Relaxed point defects in TaNb4C4 (I4/m)

Each is one defect in a periodic cell, named by the atoms that it adds and removes. Nearby atoms may have rearranged, and its site needn't be the most stable one. Unless it was free, the lattice is the bulk crystal's, which may come from another functional.

One interstitial F atom (C32FNb32Ta8), relaxed in PBEsol with the lattice free:
73
Lattice="-6.9771 6.9986 -0.005 6.9739 6.9954 -0.0017 6.9734 0.0026 -8.9345" pbc="T T T"
C 6.283 2.052 -8.918
Nb 8.31 2.702 -8.89
Nb 5.639 4.201 -8.925
C 7.673 4.859 -8.888
Nb 2.738 5.633 -8.906
Nb 9.738 5.655 -8.909
C 4.906 6.271 -8.907
C 11.875 6.282 -8.91
Ta 7.004 6.961 -8.919
C 2.092 7.647 -8.903
C 9.1 7.665 -8.927
Nb 4.246 8.279 -8.88
C 6.304 9.053 -8.893
Nb 8.343 9.704 -8.923
Nb 5.671 11.206 -8.878
C 7.67 11.871 -8.903
Ta 6.97 13.965 -8.935
Nb 11.228 8.314 -8.745
C 4.187 1.366 -6.652
Nb 6.251 2.137 -6.653
Ta 3.496 3.469 -6.685
C 5.587 4.147 -6.671
Nb 0.772 4.8 -6.656
Nb 7.728 4.798 -6.689
C 2.819 5.549 -6.668
C 9.789 5.564 -6.678
Nb 4.837 6.192 -6.678
Nb 2.135 7.692 -6.695
Nb 9.117 7.709 -6.655
C 4.187 8.36 -6.688
Nb 6.27 9.136 -6.691
C 1.406 9.777 -6.669
C 8.394 9.776 -6.678
C 5.597 11.15 -6.672
Nb 4.836 13.216 -6.679
Ta 3.493 10.474 -6.543
Nb 4.264 8.323 -4.619
Nb 2.734 12.601 -4.454
Nb 4.23 1.298 -4.448
Nb 1.356 2.723 -4.436
Nb 5.658 4.189 -4.449
C 0.725 4.874 -4.448
C 7.653 4.87 -4.44
Nb 2.784 5.644 -4.419
C -2.069 6.287 -4.442
C 4.911 6.261 -4.42
Ta 0.026 6.96 -4.425
Ta 6.97 6.967 -4.405
C 2.124 7.642 -4.423
C 9.058 7.667 -4.44
C -0.696 9.04 -4.449
C 6.307 9.047 -4.429
Nb 1.389 9.696 -4.425
C 3.502 10.459 -4.437
Nb 5.622 11.191 -4.424
Ta 3.468 10.587 -2.333
Nb 2.18 0.675 -2.204
C 1.412 2.764 -2.195
Ta 3.468 3.433 -2.169
C -1.392 4.126 -2.199
C 5.57 4.133 -2.197
Nb 0.735 4.827 -2.21
C 2.828 5.544 -2.198
Nb 4.901 6.059 -2.199
Nb -2.105 6.238 -2.193
Nb 1.777 7.551 -2.199
F 3.966 8.276 -2.184
C -2.794 8.369 -2.198
Nb -0.746 9.128 -2.208
Nb 6.406 9.132 -2.198
C 1.427 9.756 -2.197
Nb 0.729 11.8 -2.193
C 2.829 12.55 -2.217
